Relaxed crystal structures

MoF6 (Im-3m), relaxed in optB86b-vdW:
{"group": "Im-3m", "cell": {"a": 6.394}, "sites": [["Mo", "2a", 0, 0, 0], ["F", "12e", 0.2879, 0, 0]]}

Mo3SeF24 (Fm-3m), relaxed in optB86b-vdW:
{"group": "Fm-3m", "cell": {"a": 12.666}, "sites": [["Se", "4a", 0, 0, 0], ["Mo", "4b", 0.5, 0.5, 0.5], ["Mo", "8c", 0.25, 0.25, 0.25], ["F", "24e", 0.1366, 0, 0], ["F", "24e", 0.3546, 0, 0], ["F", "48g", 0.1048, 0.25, 0.25]]}

Mo3SeF24 (Fm-3m), relaxed in r2SCAN+D3:
{"group": "Fm-3m", "cell": {"a": 12.597}, "sites": [["Se", "4a", 0, 0, 0], ["Mo", "4b", 0.5, 0.5, 0.5], ["Mo", "8c", 0.25, 0.25, 0.25], ["F", "24e", 0.1352, 0, 0], ["F", "24e", 0.3547, 0, 0], ["F", "48g", 0.1049, 0.25, 0.25]]}

Mo3HSF23 (I4mm), relaxed in optB86b-vdW:
{"group": "I4mm", "cell": {"a": 8.899, "c": 12.512}, "sites": [["S", "2a", 0, 0, 0.0375], ["H", "2a", 0, 0, 0.1453], ["F", "2a", 0, 0, 0.9095], ["F", "8c", 0.1284, 0.1284, 0.0364], ["Mo", "2a", 0, 0, 0.4773], ["F", "2a", 0, 0, 0.3288], ["F", "2a", 0, 0, 0.6243], ["F", "8c", 0.1462, 0.1462, 0.4759], ["Mo", "4b", 0, 0.5, 0.2502], ["F", "4b", 0, 0.5, 0.1033], ["F", "4b", 0, 0.5, 0.397], ["F", "16e", 0.1459, 0.6464, 0.2501]]}

Mo3HSF23 (P42mc), relaxed in optB86b-vdW:
{"group": "P4_2mc", "cell": {"a": 8.651, "c": 12.693}, "sites": [["S", "2c", 0, 0.5, -0.0069], ["H", "2c", 0, 0.5, 0.0995], ["F", "2c", 0, 0.5, 0.8668], ["F", "8f", 0.1316, 0.6317, -0.008], ["Mo", "2c", 0, 0.5, 0.4803], ["F", "2c", 0, 0.5, 0.3342], ["F", "2c", 0, 0.5, 0.6254], ["F", "8f", 0.1503, 0.6501, 0.4799], ["Mo", "2a", 0, 0, 0.2902], ["F", "2a", 0, 0, 0.1452], ["F", "2a", 0, 0, 0.435], ["F", "8f", 0.1504, 0.1507, 0.2901], ["Mo", "2b", 0.5, 0.5, 0.1802], ["F", "2b", 0.5, 0.5, 0.0354], ["F", "2b", 0.5, 0.5, 0.325], ["F", "8f", 0.3493, 0.3495, 0.1798]]}

Mo2(ClF6)(PF6)F12 (Fm-3m), relaxed in optB86b-vdW:
{"group": "Fm-3m", "cell": {"a": 12.427}, "sites": [["Cl", "4a", 0, 0, 0], ["P", "4b", 0.5, 0.5, 0.5], ["Mo", "8c", 0.25, 0.25, 0.25], ["F", "24e", 0.1339, 0, 0], ["F", "24e", 0.3688, 0, 0], ["F", "48g", 0.1022, 0.25, 0.25]]}

Mo3SClF23 (I4mm), relaxed in optB86b-vdW:
{"group": "I4mm", "cell": {"a": 8.89, "c": 12.899}, "sites": [["S", "2a", 0, 0, 0.9867], ["F", "2a", 0, 0, 0.1105], ["F", "2a", 0, 0, 0.8636], ["F", "8c", 0.1268, 0.1268, 0.987], ["Mo", "2a", 0, 0, 0.5177], ["Cl", "2a", 0, 0, 0.3426], ["F", "2a", 0, 0, 0.6614], ["F", "8c", 0.1469, 0.1469, 0.5216], ["Mo", "4b", 0, 0.5, 0.2416], ["F", "4b", 0, 0.5, 0.0989], ["F", "4b", 0, 0.5, 0.3844], ["F", "16e", 0.1462, 0.6463, 0.2418]]}

Mo3SClF23 (P1), relaxed in optB86b-vdW:
{"group": "P1", "cell": {"a": 7.693, "b": 8.773, "c": 8.689, "alpha": 58.82, "beta": 69.9, "gamma": 57.6}, "sites": [["S", "1a", 0.0104, 0.0053, -0.0026], ["F", "1a", 0.0574, 0.1863, 0.8427], ["F", "1a", 0.9602, 0.0873, 0.1416], ["F", "1a", 0.2472, 0.8763, 0.0385], ["F", "1a", 0.9636, 0.8236, 0.1529], ["F", "1a", 0.0604, 0.9225, 0.8541], ["F", "1a", 0.7735, 0.1336, 0.9573], ["Mo", "1a", 0.5027, 0.4722, 0.5079], ["Cl", "1a", 0.5972, 0.7147, 0.3038], ["F", "1a", 0.451, 0.5458, 0.6896], ["F", "1a", 0.7708, 0.2951, 0.5696], ["F", "1a", 0.4222, 0.273, 0.6731], ["F", "1a", 0.5553, 0.3867, 0.3347], ["F", "1a", 0.2317, 0.6403, 0.4521], ["Mo", "1a", 0.2448, 0.2587, 0.244], ["F", "1a", 0.2977, 0.4734, 0.0813], ["F", "1a", 0.1683, 0.3446, 0.4213], ["F", "1a", 0.5146, 0.1072, 0.3013], ["F", "1a", 0.1902, 0.0445, 0.4088], ["F", "1a", 0.3204, 0.1754, 0.0648], ["F", "1a", -0.0246, 0.4036, 0.1854], ["Mo", "1a", 0.7549, 0.7432, 0.7432], ["F", "1a", 0.8214, 0.9398, 0.5522], ["F", "1a", 0.6873, 0.8651, 0.8897], ["F", "1a", 1.0225, 0.5954, 0.8065], ["F", "1a", 0.6852, 0.5486, 0.9341], ["F", "1a", 0.8287, 0.6187, 0.5974], ["F", "1a", 0.4874, 0.8897, 0.6805]]}

Mo3SClF23 (P1), relaxed in optB86b-vdW:
{"group": "P1", "cell": {"a": 7.802, "b": 8.793, "c": 8.516, "alpha": 60.3, "beta": 70.25, "gamma": 56.81}, "sites": [["S", "1a", 0.0021, -0.0054, 1.0082], ["F", "1a", 0.0571, 0.1636, 0.8485], ["F", "1a", 0.9411, 0.0953, 0.1443], ["F", "1a", 0.2336, 0.8653, 0.0605], ["F", "1a", 0.9478, 0.8255, 0.1676], ["F", "1a", 0.0629, 0.8939, 0.872], ["F", "1a", 0.7711, 0.1243, 0.9554], ["Mo", "1a", 0.5173, 0.4785, 0.5063], ["F", "1a", 0.5732, 0.6849, 0.3391], ["F", "1a", 0.444, 0.5713, 0.6838], ["F", "1a", 0.7833, 0.3281, 0.5691], ["F", "1a", 0.4579, 0.2741, 0.6714], ["F", "1a", 0.5951, 0.3841, 0.3297], ["F", "1a", 0.2496, 0.6327, 0.4463], ["Mo", "1a", 0.2581, 0.2636, 0.2445], ["F", "1a", 0.3322, 0.4616, 0.0837], ["F", "1a", 0.201, 0.3489, 0.4245], ["F", "1a", 0.527, 0.0958, 0.3029], ["Cl", "1a", 0.1671, 1.0248, 0.4399], ["F", "1a", 0.3174, 0.1886, 0.057], ["F", "1a", 0.9902, 0.44, 0.1834], ["Mo", "1a", 0.7496, 0.7387, 0.7553], ["F", "1a", 0.7983, 0.9479, 0.5815], ["F", "1a", 0.6869, 0.832, 0.9293], ["F", "1a", 0.0228, 0.5928, 0.7995], ["F", "1a", 0.7015, 0.5298, 0.9275], ["F", "1a", 0.8123, 0.6458, 0.5805], ["F", "1a", 0.4782, 0.8886, 0.7062]]}
